Relaxed point defects in Zn2SiO4 (Pnma)

Each is one defect in a periodic cell, named by the atoms that it adds and removes. Nearby atoms may have rearranged, and its site needn't be the most stable one. Unless it was free, the lattice is the bulk crystal's, which may come from another functional.

B in place of one Zn atom (BO64Si16Zn31, charge -1), loosely relaxed in r2SCAN:
112
Lattice="0 -6.6572 -10.1281 0 6.6572 -10.1281 10.2786 -6.6572 0" pbc="T T T"
Zn 6.819 -3.4 -18.659
O 0.771 -0.597 -18.573
Si 0.97 -1.703 -17.205
O 9.318 -5.024 -17.069
Zn 3.45 -3.302 -16.851
Zn 3.446 -0.022 -16.871
O 9.66 -8.375 -16.653
O 6.853 -3.012 -16.731
O 4.551 -1.633 -16.639
O 1.682 -0.443 -16.278
Zn 8.82 -6.719 -16.168
Zn 8.721 -3.382 -16.157
O 1.65 -2.987 -16.197
Si 6.097 -1.683 -16.137
O 4.002 -4.986 -15.899
O 6.262 -1.695 -14.508
Zn 1.584 -0.042 -14.415
Si 4.205 -4.97 -14.281
Zn 1.579 -3.277 -14.335
O 8.653 -6.325 -14.226
O 8.635 -3.662 -14.211
O 0.665 1.687 -13.974
O 5.784 -4.993 -13.872
O 3.474 -3.632 -13.705
O 3.447 0.301 -13.721
Zn 6.786 -6.653 -13.598
O 3.481 -6.287 -13.626
Si 9.361 -4.993 -13.594
Zn 6.778 -3.339 -13.582
Zn 6.723 -0.028 -13.58
O 1.105 -1.629 -13.382
O 9.108 -4.986 -11.977
Zn 3.499 -3.3 -11.805
Si 0.924 -1.628 -11.772
Zn 3.526 -0.013 -11.798
O 6.806 -9.664 -11.66
O 6.797 -6.995 -11.654
Zn 3.497 -6.655 -11.701
Zn 3.494 3.314 -11.662
O 6.824 -3.017 -11.65
O 6.791 -0.365 -11.644
O 4.509 -1.679 -11.452
Si 0.997 5.067 -11.462
O 4.496 -8.311 -11.43
O 9.638 -8.293 -11.323
O 1.645 -2.975 -11.187
O 9.667 -1.643 -11.25
Si 6.081 -8.334 -11.05
O 1.679 -0.327 -11.147
Zn 8.637 0.002 -11.056
Zn 8.675 -9.966 -11.024
Zn 8.649 -6.632 -11.029
Zn 8.692 -3.326 -11
Si 6.08 -1.702 -11.031
O 3.958 -4.95 -10.856
O 4.036 1.617 -10.862
O 1.719 3.733 -10.9
O 1.658 -6.883 -10.731
O 6.322 -8.374 -9.432
O 6.285 -1.743 -9.409
Zn 1.573 -3.257 -9.267
B 1.522 -6.41 -9.218
O 0.733 -5.058 -9.187
Si 4.013 -4.963 -9.235
Zn 1.636 0.015 -9.219
O 8.56 0.366 -9.158
Si 4.254 1.628 -9.239
O 8.753 -10.325 -9.097
O 8.551 -6.385 -9.096
O 8.494 -3.759 -9.109
O 0.573 1.598 -8.987
Zn 1.564 3.422 -8.878
O 5.839 1.598 -8.847
O 2.986 -6.18 -8.737
O 5.535 -5.138 -8.684
Si 9.443 -11.727 -8.571
O 3.423 -3.583 -8.616
O 3.507 0.303 -8.623
O 3.59 2.971 -8.641
Zn 6.708 -6.706 -8.486
Si 9.306 -5.051 -8.512
Zn 6.647 -3.449 -8.467
Zn 6.77 -0.077 -8.484
O 1.185 -1.657 -8.248
O 9.126 -5.038 -6.889
Zn 3.527 -3.3 -6.662
Zn 3.553 0.019 -6.686
O 6.846 -7.001 -6.563
O 6.802 -3.038 -6.56
Si 0.97 -1.648 -6.627
O 6.874 -0.356 -6.556
O 4.541 -1.651 -6.39
O 9.675 -8.332 -6.226
Zn 8.754 -3.321 -6.024
O 1.696 -2.954 -5.97
Si 6.119 -1.678 -5.967
O 1.688 -0.31 -6.026
Zn 8.686 -6.673 -5.942
O 3.942 -4.999 -5.795
O 6.302 -1.676 -4.343
Si 4.167 -5.013 -4.168
O 8.605 -3.678 -4.083
Zn 1.627 0.03 -4.097
O 8.611 -6.348 -4.011
Zn 1.619 -3.248 -4.011
O 5.751 -5.023 -3.776
O 0.631 1.673 -3.799
O 3.477 -3.685 -3.501
Zn 6.743 -3.365 -3.463
Si 9.325 -4.992 -3.437
O 1.342 -1.547 -2.951
O 9.082 -4.976 -1.823

B in place of one Zn atom (BO64Si16Zn31, charge +1), loosely relaxed in HSE06:
112
Lattice="0 -6.6572 -10.1281 0 6.6572 -10.1281 10.2786 -6.6572 0" pbc="T T T"
Si 9.455 -5.218 -18.656
O 1.253 -1.269 -18.558
O 9.263 -5.062 -17.046
Si 0.965 -1.484 -16.914
Zn 3.614 -3.307 -16.846
O 6.865 -2.997 -16.745
O 9.672 -8.273 -16.557
O 4.564 -1.62 -16.61
O 1.695 -2.866 -16.439
O 1.672 -0.229 -16.188
Zn 8.654 -6.657 -16.07
Zn 8.727 -3.378 -16.131
Si 6.13 -1.663 -16.146
O 3.959 -4.986 -15.907
Zn 1.587 -3.261 -14.454
O 6.285 -1.671 -14.525
Si 4.176 -4.968 -14.291
O 8.624 -6.306 -14.15
O 8.604 -3.652 -14.19
Zn 1.582 0.07 -14.249
O 5.742 -4.979 -13.872
O 0.631 1.746 -13.923
O 3.428 -3.622 -13.753
O 3.459 0.353 -13.693
Zn 6.742 -6.64 -13.552
O 3.445 -6.277 -13.645
Zn 6.745 -3.32 -13.581
Zn 6.731 -0.007 -13.58
Si 9.331 -4.96 -13.549
O 1.153 -1.655 -13.401
O 9.1 -4.961 -11.937
Zn 3.461 -3.321 -11.818
Si 0.923 -1.671 -11.784
Zn 3.536 -0.009 -11.767
Zn 3.557 -6.688 -11.742
O 6.841 -9.675 -11.638
O 6.806 -6.998 -11.621
O 6.799 -3.01 -11.645
O 6.775 -0.364 -11.636
O 4.485 -1.695 -11.475
Si 0.984 5.044 -11.523
O 4.535 -8.331 -11.4
O 9.634 -8.304 -11.369
O 1.594 -3.033 -11.175
O 9.676 -1.646 -11.245
O 1.671 -0.365 -11.159
Zn 8.721 -10.003 -11.061
Zn 8.626 0.003 -11.062
O 1.712 3.679 -11.051
Si 6.121 -8.35 -11.025
Zn 8.671 -6.639 -11.029
Zn 8.648 -3.306 -10.993
Si 6.048 -1.7 -11.038
O 3.901 -4.987 -10.856
O 4.016 1.652 -10.85
O 1.713 -7.017 -10.672
O 6.388 -8.39 -9.417
O 6.22 -1.734 -9.417
Zn 1.507 -3.383 -9.263
B 1.673 -6.69 -9.202
Si 4.007 -5.035 -9.244
Zn 1.59 0.006 -9.23
Si 4.232 1.668 -9.237
O 8.881 -10.467 -9.143
O 8.608 -6.32 -9.09
O 8.515 -3.687 -9.076
O 8.572 0.22 -9.108
Zn 1.661 3.353 -9.14
O 0.779 -5.453 -8.959
O 0.61 1.715 -8.916
O 5.806 1.647 -8.825
O 3.069 -6.336 -8.734
O 5.541 -5.133 -8.724
O 3.327 -3.719 -8.594
O 3.463 0.361 -8.634
O 3.523 3.016 -8.642
Zn 6.919 -10.069 -8.538
Zn 6.747 -6.689 -8.511
Si 9.317 -4.98 -8.49
Zn 6.622 -3.428 -8.481
Zn 6.711 -0.071 -8.497
O 1.162 -1.702 -8.294
O 9.144 -4.977 -6.873
Zn 3.524 -6.64 -6.694
Zn 3.489 -3.311 -6.668
Si 0.941 -1.662 -6.676
Zn 3.528 0.002 -6.711
O 6.851 -6.982 -6.586
O 6.795 -2.997 -6.57
O 6.802 -0.334 -6.556
O 4.505 -1.664 -6.397
O 9.651 -8.328 -6.274
O 1.66 -0.32 -6.092
Zn 8.695 -6.65 -5.964
Zn 8.686 -3.284 -6.003
O 1.658 -2.958 -6
Si 6.071 -1.667 -5.964
O 3.989 -4.984 -5.788
O 6.28 -1.652 -4.348
Si 4.19 -4.979 -4.165
Zn 1.598 0.057 -4.17
O 8.606 -3.636 -4.064
O 8.609 -6.313 -4.04
Zn 1.603 -3.212 -4.044
O 0.618 1.728 -3.938
O 5.759 -4.99 -3.753
O 3.476 -3.643 -3.553
Si 9.337 -4.969 -3.477
Zn 6.745 -3.331 -3.448
O 1.316 -1.494 -2.989
O 9.168 -5.01 -1.854
Zn 3.557 -3.338 -1.616

B in place of one Zn atom (BO64Si16Zn31, atomic moments summing to 0.5 μB), loosely relaxed in HSE06:
112
Lattice="0 -6.6572 -10.1281 0 6.6572 -10.1281 10.2786 -6.6572 0" pbc="T T T"
Si 9.46 -5.216 -18.652
O 1.252 -1.27 -18.566
O 9.272 -5.068 -17.04
Zn 3.617 -3.308 -16.853
Si 0.968 -1.484 -16.923
O 6.863 -2.999 -16.736
O 9.676 -8.271 -16.559
O 4.565 -1.619 -16.611
O 1.696 -2.868 -16.448
O 1.671 -0.228 -16.194
Zn 8.655 -6.659 -16.064
Zn 8.73 -3.382 -16.129
Si 6.128 -1.664 -16.141
O 3.967 -4.987 -15.916
Zn 1.589 -3.263 -14.461
O 6.278 -1.671 -14.518
Si 4.177 -4.968 -14.298
Zn 1.582 0.069 -14.254
O 8.604 -3.652 -14.184
O 8.627 -6.306 -14.143
O 5.742 -4.978 -13.871
O 0.632 1.745 -13.922
O 3.433 -3.621 -13.76
O 3.449 -6.278 -13.653
O 3.462 0.354 -13.7
Zn 6.744 -3.319 -13.575
Zn 6.73 -0.008 -13.574
Zn 6.741 -6.639 -13.546
Si 9.333 -4.959 -13.542
O 1.147 -1.655 -13.409
O 9.104 -4.96 -11.931
Zn 3.461 -3.322 -11.823
Si 0.921 -1.67 -11.791
Zn 3.536 -0.009 -11.772
Zn 3.556 -6.689 -11.748
O 6.839 -9.676 -11.633
O 6.804 -6.998 -11.613
O 6.8 -3.01 -11.638
O 6.773 -0.362 -11.629
O 4.485 -1.696 -11.475
Si 0.985 5.042 -11.529
O 4.534 -8.332 -11.398
O 9.633 -8.304 -11.372
O 1.592 -3.034 -11.184
O 9.679 -1.643 -11.241
O 1.67 -0.364 -11.167
Zn 8.721 -10.002 -11.054
Zn 8.624 0.004 -11.056
O 1.708 3.675 -11.053
Si 6.119 -8.351 -11.018
Zn 8.671 -6.638 -11.021
Zn 8.651 -3.305 -10.986
Si 6.047 -1.699 -11.033
O 3.907 -4.988 -10.864
O 4.022 1.652 -10.858
O 1.711 -7.02 -10.674
O 6.383 -8.39 -9.41
O 6.217 -1.733 -9.411
Si 4.004 -5.029 -9.25
Zn 1.495 -3.384 -9.266
B 1.677 -6.692 -9.204
Zn 1.588 0.006 -9.235
Si 4.234 1.667 -9.244
O 8.885 -10.465 -9.137
O 8.606 -6.322 -9.082
O 8.513 -3.685 -9.067
O 8.575 0.22 -9.099
Zn 1.658 3.35 -9.139
O 0.778 -5.465 -8.967
O 0.606 1.711 -8.918
O 5.807 1.645 -8.826
O 3.075 -6.336 -8.74
O 5.536 -5.136 -8.722
O 3.526 3.016 -8.652
O 3.324 -3.712 -8.605
O 3.465 0.36 -8.641
Zn 6.922 -10.07 -8.533
Zn 6.742 -6.69 -8.504
Si 9.315 -4.98 -8.484
Zn 6.616 -3.431 -8.475
Zn 6.71 -0.071 -8.492
O 1.155 -1.698 -8.3
O 9.149 -4.975 -6.866
Zn 3.526 -6.637 -6.699
Zn 3.488 -3.31 -6.678
Si 0.939 -1.661 -6.681
Zn 3.527 0.002 -6.718
O 6.852 -6.982 -6.576
O 6.795 -2.996 -6.562
O 6.802 -0.333 -6.55
O 4.506 -1.663 -6.397
O 9.651 -8.328 -6.271
O 1.658 -0.318 -6.097
Zn 8.698 -6.65 -5.96
Zn 8.689 -3.281 -5.998
O 1.657 -2.959 -6.006
Si 6.07 -1.666 -5.958
O 3.994 -4.981 -5.794
O 6.274 -1.653 -4.341
Si 4.191 -4.977 -4.171
Zn 1.599 0.058 -4.175
O 8.606 -3.636 -4.057
O 8.609 -6.313 -4.034
Zn 1.601 -3.208 -4.048
O 0.618 1.729 -3.938
O 5.759 -4.992 -3.752
O 3.477 -3.641 -3.559
Si 9.338 -4.969 -3.471
Zn 6.743 -3.33 -3.443
O 1.312 -1.491 -2.995
O 9.173 -5.01 -1.848
Zn 3.554 -3.337 -1.621

B in place of one Zn atom (BO64Si16Zn31, charge -1), loosely relaxed in HSE06:
112
Lattice="0 -6.6572 -10.1281 0 6.6572 -10.1281 10.2786 -6.6572 0" pbc="T T T"
Zn 6.817 -3.404 -18.661
O 0.771 -0.582 -18.559
Si 0.981 -1.713 -17.213
O 9.316 -5.021 -17.077
Zn 3.44 -0.026 -16.87
Zn 3.439 -3.299 -16.847
O 6.856 -3.008 -16.734
O 9.677 -8.371 -16.646
O 4.555 -1.636 -16.638
O 1.683 -0.457 -16.276
Zn 8.827 -6.72 -16.175
Zn 8.724 -3.38 -16.159
O 1.647 -2.983 -16.182
Si 6.097 -1.686 -16.142
O 4.002 -4.984 -15.89
O 6.266 -1.695 -14.518
Zn 1.579 -0.04 -14.415
Si 4.202 -4.97 -14.277
Zn 1.576 -3.276 -14.328
O 8.652 -6.32 -14.229
O 8.635 -3.667 -14.212
O 0.659 1.691 -13.968
O 5.777 -4.994 -13.872
O 3.474 -3.636 -13.698
O 3.441 0.309 -13.714
Zn 6.785 -6.654 -13.602
O 3.477 -6.28 -13.62
Si 9.358 -4.993 -13.596
Zn 6.776 -3.34 -13.589
Zn 6.718 -0.026 -13.589
O 1.108 -1.627 -13.37
O 9.103 -4.989 -11.984
Zn 3.502 -3.298 -11.798
Si 0.928 -1.629 -11.766
Zn 3.53 -0.011 -11.79
O 6.809 -9.66 -11.663
O 6.801 -7.001 -11.656
Zn 3.497 -6.655 -11.695
O 6.831 -3.011 -11.657
O 6.796 -0.37 -11.651
Zn 3.494 3.316 -11.652
O 4.519 -1.677 -11.452
Si 1.003 5.072 -11.454
O 4.503 -8.309 -11.428
O 9.646 -8.296 -11.323
O 9.677 -1.644 -11.256
O 1.648 -2.97 -11.181
Si 6.084 -8.335 -11.053
O 1.684 -0.333 -11.143
Zn 8.645 0.001 -11.063
Zn 8.676 -9.97 -11.026
Zn 8.652 -6.638 -11.029
Zn 8.699 -3.326 -11.005
Si 6.086 -1.702 -11.038
O 4.038 1.619 -10.851
O 1.719 3.736 -10.903
O 3.953 -4.95 -10.846
O 1.659 -6.884 -10.718
O 6.323 -8.378 -9.44
O 6.288 -1.743 -9.421
Zn 1.574 -3.255 -9.262
B 1.515 -6.405 -9.213
O 0.733 -5.053 -9.187
Si 4.004 -4.965 -9.23
Zn 1.632 0.018 -9.216
O 8.561 0.37 -9.165
Si 4.252 1.629 -9.232
O 8.753 -10.338 -9.1
O 8.543 -6.38 -9.098
O 8.487 -3.768 -9.117
O 0.562 1.595 -8.997
Zn 1.551 3.425 -8.873
O 5.834 1.594 -8.847
O 2.971 -6.174 -8.737
O 5.524 -5.141 -8.686
Si 9.448 -11.733 -8.573
O 3.418 -3.59 -8.608
O 3.504 0.308 -8.62
O 3.589 2.967 -8.637
Zn 6.702 -6.71 -8.49
Si 9.302 -5.051 -8.517
Zn 6.643 -3.449 -8.474
Zn 6.772 -0.078 -8.49
O 1.191 -1.656 -8.239
O 9.123 -5.041 -6.899
Zn 3.526 -3.301 -6.653
Zn 3.557 0.021 -6.682
O 6.845 -7.009 -6.567
O 6.808 -3.035 -6.567
Si 0.975 -1.647 -6.624
O 6.882 -0.365 -6.563
O 4.551 -1.652 -6.391
O 9.683 -8.331 -6.23
Zn 8.686 -6.674 -5.95
Zn 8.764 -3.318 -6.035
O 1.697 -2.946 -5.962
Si 6.125 -1.681 -5.974
O 1.692 -0.315 -6.024
O 3.937 -5.002 -5.786
O 6.306 -1.676 -4.355
Si 4.161 -5.011 -4.164
O 8.602 -3.682 -4.09
Zn 1.623 0.037 -4.097
O 8.606 -6.342 -4.019
Zn 1.616 -3.243 -4.003
O 5.742 -5.02 -3.779
O 0.621 1.673 -3.799
O 3.473 -3.688 -3.494
Zn 6.743 -3.364 -3.468
Si 9.32 -4.991 -3.445
O 1.349 -1.536 -2.94
O 9.08 -4.977 -1.834

As in place of one Si atom (AsO64Si15Zn32, charge +1), loosely relaxed in r2SCAN:
112
Lattice="0 -6.6572 -10.1281 0 6.6572 -10.1281 10.2786 -6.6572 0" pbc="T T T"
Si 9.328 -4.993 -18.587
Zn 6.736 -3.343 -18.587
O 1.14 -1.672 -18.472
O 9.14 -4.993 -16.968
Zn 3.541 -3.339 -16.87
Si 0.936 -1.674 -16.85
Zn 3.529 -0.039 -16.761
O 6.82 -2.997 -16.663
O 4.521 -1.677 -16.523
O 9.65 -8.332 -16.404
O 1.676 -3.003 -16.262
O 1.656 -0.331 -16.253
Zn 8.684 -6.664 -16.052
Zn 8.684 -3.322 -16.053
Si 6.084 -1.672 -16.06
O 4.02 -4.993 -15.951
O 6.269 -1.669 -14.439
Si 4.204 -4.993 -14.331
Zn 1.589 -3.339 -14.339
Zn 1.582 0.002 -14.315
O 8.605 -6.332 -14.126
O 8.605 -3.655 -14.127
O 0.619 1.664 -13.988
O 5.759 -4.993 -13.855
O 3.462 -6.327 -13.745
O 3.463 -3.659 -13.745
O 3.462 0.326 -13.741
Zn 6.74 -6.653 -13.523
Si 9.332 -4.993 -13.537
Zn 6.74 -3.334 -13.523
Zn 6.735 0.003 -13.53
O 1.141 -1.674 -13.409
Zn 3.51 -6.729 -11.86
O 9.141 -4.993 -11.916
Zn 3.511 -3.258 -11.859
Si 0.937 -1.664 -11.79
Zn 3.537 0.008 -11.804
O 6.813 -9.656 -11.6
O 6.804 -6.981 -11.587
O 6.804 -3.005 -11.588
O 6.813 -0.33 -11.6
O 4.514 -1.655 -11.45
O 4.513 -8.331 -11.45
O 9.656 -8.329 -11.33
O 9.656 -1.657 -11.33
O 1.673 -6.984 -11.189
O 1.673 -3.001 -11.188
O 1.673 -0.332 -11.201
O 1.674 3.661 -11.201
Zn 8.672 -9.987 -10.994
Si 6.082 -8.326 -11.005
Zn 8.685 -6.662 -11.013
Zn 8.685 -3.324 -11.014
Si 6.082 -1.66 -11.005
Zn 8.672 0.001 -10.994
O 4.008 -4.993 -10.941
O 4.004 1.664 -10.886
O 6.267 -8.331 -9.38
O 6.267 -1.655 -9.38
Zn 1.503 -6.679 -9.275
As 4.214 -4.993 -9.254
Zn 1.502 -3.307 -9.275
Zn 1.608 0.009 -9.274
Si 4.201 1.664 -9.264
Zn 1.609 3.32 -9.274
O 8.612 -10.312 -9.059
O 8.63 -6.329 -9.079
O 8.629 -3.657 -9.079
O 8.612 0.326 -9.059
O 0.624 -4.994 -8.906
O 0.637 1.664 -8.916
O 5.843 -4.993 -8.795
O 5.765 1.664 -8.814
O 3.471 0.328 -8.67
O 3.471 3.001 -8.67
O 3.451 -6.38 -8.639
O 3.449 -3.609 -8.638
Si 9.352 -4.993 -8.473
Zn 6.736 0.014 -8.459
Zn 6.831 -6.737 -8.438
Zn 6.831 -3.249 -8.437
O 1.14 -1.657 -8.344
O 9.132 -4.993 -6.855
Si 0.936 -1.654 -6.722
Zn 3.541 0.01 -6.742
Zn 3.528 -3.29 -6.632
O 6.807 -6.983 -6.518
O 6.807 -3.003 -6.518
O 6.82 -0.332 -6.535
O 4.52 -1.653 -6.395
O 9.65 -8.311 -6.276
O 1.656 -2.996 -6.124
O 1.676 -0.324 -6.134
Zn 8.681 -6.652 -5.915
Zn 8.682 -3.334 -5.915
Si 6.084 -1.657 -5.931
O 4.009 -4.993 -5.825
O 6.269 -1.66 -4.31
Si 4.198 -4.993 -4.193
Zn 1.581 -3.33 -4.186
Zn 1.588 0.011 -4.212
O 8.604 -6.329 -3.991
O 8.604 -3.658 -3.991
O 0.619 1.664 -3.856
O 5.759 -4.993 -3.742
O 3.462 -3.655 -3.613
Si 9.335 -4.993 -3.397
Zn 6.735 -3.332 -3.402
O 1.141 -1.654 -3.281
O 9.15 -4.993 -1.775
Zn 3.538 -3.337 -1.676
Si 0.937 -1.664 -1.662

As in place of one Si atom (AsO64Si15Zn32, charge -1), relaxed in r2SCAN:
112
Lattice="0 -6.6572 -10.1281 0 6.6572 -10.1281 10.2786 -6.6572 0" pbc="T T T"
Si 9.361 -4.999 -18.628
Zn 6.743 -3.328 -18.585
O 1.184 -1.623 -18.515
O 9.183 -4.999 -17
Zn 3.563 -3.301 -16.862
Si 1.007 -1.617 -16.893
O 6.811 -3.078 -16.631
O 4.574 -1.655 -16.538
O 9.725 -8.277 -16.407
O 1.692 -2.976 -16.284
O 1.776 -0.307 -16.303
Zn 8.698 -6.651 -16.07
Zn 8.697 -3.347 -16.071
O 4.022 -4.998 -15.985
Si 6.12 -1.722 -16.03
Si 4.164 -4.998 -14.356
O 6.247 -1.713 -14.401
Zn 1.649 0.022 -14.386
Zn 1.556 -3.305 -14.348
O 8.597 -6.326 -14.135
O 8.595 -3.669 -14.136
O 0.621 1.661 -14.019
O 3.431 -6.351 -13.806
O 5.714 -4.998 -13.849
O 3.432 -3.645 -13.804
O 3.479 0.324 -13.678
Zn 6.734 -6.626 -13.506
Si 9.341 -4.997 -13.543
Zn 6.733 -3.369 -13.504
O 1.087 -1.611 -13.459
Zn 6.733 -0.026 -13.521
Zn 3.431 -6.688 -11.864
O 9.138 -4.997 -11.921
Zn 3.436 -3.309 -11.861
Si 0.868 -1.591 -11.835
Zn 3.515 -0.017 -11.757
Si 0.867 4.909 -11.836
O 6.79 -9.613 -11.584
O 6.768 -6.943 -11.576
O 6.764 -3.054 -11.573
O 6.792 -0.384 -11.587
O 4.482 -8.298 -11.422
O 9.576 -8.263 -11.402
O 4.481 -1.695 -11.424
O 9.575 -1.733 -11.404
O 1.571 -2.921 -11.251
O 1.614 -0.271 -11.219
O 1.615 3.589 -11.221
Zn 8.672 -9.957 -11
Si 6.053 -8.284 -10.972
Zn 8.625 -6.626 -10.964
O 3.288 -4.999 -10.99
Zn 8.623 -3.369 -10.963
Si 6.051 -1.709 -10.973
Zn 8.671 -0.038 -11.002
O 4.005 1.66 -10.87
As 4.528 -5.009 -9.522
O 6.294 -8.292 -9.351
Zn 1.725 -6.592 -9.361
Zn 1.737 -3.418 -9.369
O 6.294 -1.701 -9.352
Zn 1.593 -0.022 -9.265
Zn 1.592 3.336 -9.267
Si 4.197 1.66 -9.248
O 8.603 -10.323 -9.077
O 8.603 0.327 -9.078
O 8.613 -6.333 -9.033
O 0.636 -5 -8.967
O 8.613 -3.666 -9.033
O 0.634 1.658 -8.915
O 3.585 -3.652 -8.753
O 5.763 1.66 -8.799
O 3.572 -6.349 -8.741
O 3.466 0.321 -8.665
O 3.466 3 -8.666
Zn 6.744 -0.009 -8.454
Si 9.353 -5 -8.443
O 1.192 -1.726 -8.392
Zn 6.742 -6.636 -8.344
Zn 6.74 -3.357 -8.348
O 5.795 -4.997 -8.041
Zn 3.667 -6.595 -6.824
O 9.201 -5.002 -6.814
Zn 3.674 -3.408 -6.837
Si 1.013 -1.727 -6.77
Zn 3.564 -0.037 -6.732
O 6.809 -0.259 -6.5
O 6.949 -7.098 -6.446
O 6.948 -2.897 -6.45
O 4.573 -1.685 -6.412
O 9.731 -8.383 -6.283
O 1.785 -3.035 -6.177
O 1.691 -0.365 -6.161
Zn 8.788 -6.7 -5.906
Zn 8.782 -3.307 -5.907
Si 6.119 -1.618 -5.903
O 3.984 -4.999 -5.75
Zn 1.652 -3.358 -4.259
O 6.247 -1.625 -4.273
Zn 1.556 -0.032 -4.226
Si 4.208 -4.997 -4.144
O 8.613 -6.344 -3.979
O 8.609 -3.656 -3.98
O 0.61 1.66 -3.87
O 5.778 -4.997 -3.699
O 3.481 -3.661 -3.549
Si 9.33 -4.999 -3.388
Zn 6.734 -3.309 -3.391
O 1.089 -1.725 -3.331
O 9.118 -4.997 -1.769
Zn 3.519 -3.318 -1.629
O 1.569 -0.419 -1.119

As in place of one Si atom (AsO64Si15Zn32, atomic moments summing to 0.8 μB), loosely relaxed in r2SCAN:
112
Lattice="0 -6.6572 -10.1281 0 6.6572 -10.1281 10.2786 -6.6572 0" pbc="T T T"
Si 9.347 -4.998 -18.605
Zn 6.737 -3.346 -18.579
O 1.153 -1.644 -18.499
O 9.168 -4.999 -16.981
Zn 3.551 -3.319 -16.87
Si 0.968 -1.645 -16.877
O 6.811 -3.042 -16.641
O 4.545 -1.665 -16.53
O 9.686 -8.303 -16.404
O 1.679 -2.993 -16.286
O 1.717 -0.322 -16.279
Zn 8.687 -6.658 -16.058
Zn 8.688 -3.338 -16.058
O 4.031 -5 -15.99
Si 6.097 -1.702 -16.036
Si 4.182 -5 -14.364
Zn 1.563 -3.328 -14.358
O 6.251 -1.698 -14.41
Zn 1.609 0.007 -14.351
O 8.595 -6.332 -14.126
O 8.596 -3.666 -14.127
O 0.615 1.659 -14.004
O 5.73 -4.998 -13.856
O 3.443 -6.348 -13.81
O 3.443 -3.651 -13.81
O 3.466 0.324 -13.716
Zn 6.731 -6.638 -13.505
Si 9.333 -4.999 -13.536
Zn 6.732 -3.359 -13.506
Zn 6.731 -0.016 -13.523
O 1.113 -1.652 -13.437
Zn 3.484 -6.739 -11.9
O 9.14 -4.998 -11.914
Zn 3.484 -3.258 -11.901
Si 0.907 -1.637 -11.815
Zn 3.526 -0.002 -11.787
Si 0.905 4.956 -11.814
O 6.816 -9.632 -11.594
O 6.784 -6.956 -11.566
O 6.782 -3.04 -11.567
O 6.815 -0.365 -11.594
O 4.508 -8.33 -11.441
O 9.622 -8.304 -11.363
O 4.506 -1.666 -11.442
O 9.621 -1.692 -11.363
O 1.636 -2.969 -11.228
O 1.646 -0.309 -11.213
O 1.645 3.628 -11.213
O 3.649 -4.998 -11.066
Zn 8.678 -9.979 -10.988
Si 6.074 -8.31 -10.985
Zn 8.665 -6.65 -10.983
Zn 8.663 -3.346 -10.985
Si 6.072 -1.686 -10.985
Zn 8.677 -0.017 -10.989
O 4.004 1.66 -10.881
O 6.286 -8.321 -9.361
As 4.405 -5.001 -9.402
O 6.284 -1.675 -9.362
Zn 1.624 -6.64 -9.316
Zn 1.625 -3.357 -9.318
Zn 1.6 -0.012 -9.271
Si 4.195 1.659 -9.259
Zn 1.6 3.33 -9.272
O 8.605 -10.321 -9.061
O 8.649 -6.338 -9.052
O 8.646 -3.659 -9.053
O 8.605 0.324 -9.061
O 0.629 -4.998 -8.948
O 0.652 1.659 -8.908
O 5.76 1.659 -8.809
O 3.5 -6.341 -8.696
O 3.5 -3.66 -8.695
O 3.468 0.319 -8.673
O 3.468 2.999 -8.673
Si 9.368 -4.998 -8.453
Zn 6.738 0.006 -8.452
Zn 6.823 -6.712 -8.387
Zn 6.82 -3.284 -8.387
O 1.155 -1.696 -8.372
O 5.881 -4.998 -8.307
O 9.171 -4.999 -6.83
Zn 3.592 -6.647 -6.749
Zn 3.59 -3.35 -6.748
Si 0.968 -1.695 -6.75
Zn 3.551 -0.023 -6.742
O 6.882 -7.047 -6.467
O 6.883 -2.95 -6.467
O 6.811 -0.298 -6.513
O 4.545 -1.676 -6.402
O 9.686 -8.351 -6.277
O 1.716 -3.017 -6.15
O 1.678 -0.346 -6.159
Zn 8.738 -6.677 -5.905
Zn 8.739 -3.321 -5.904
Si 6.098 -1.638 -5.908
O 4.011 -4.999 -5.796
O 6.251 -1.641 -4.282
Si 4.201 -4.998 -4.176
Zn 1.607 -3.346 -4.221
Zn 1.564 -0.015 -4.231
O 8.605 -6.338 -3.98
O 8.606 -3.66 -3.98
O 0.611 1.657 -3.867
O 5.764 -4.998 -3.714
O 3.465 -3.663 -3.589
Si 9.331 -4.999 -3.388
Zn 6.734 -3.324 -3.396
O 1.112 -1.688 -3.308
O 9.141 -4.998 -1.767
Zn 3.526 -3.334 -1.659
O 1.635 -0.369 -1.099
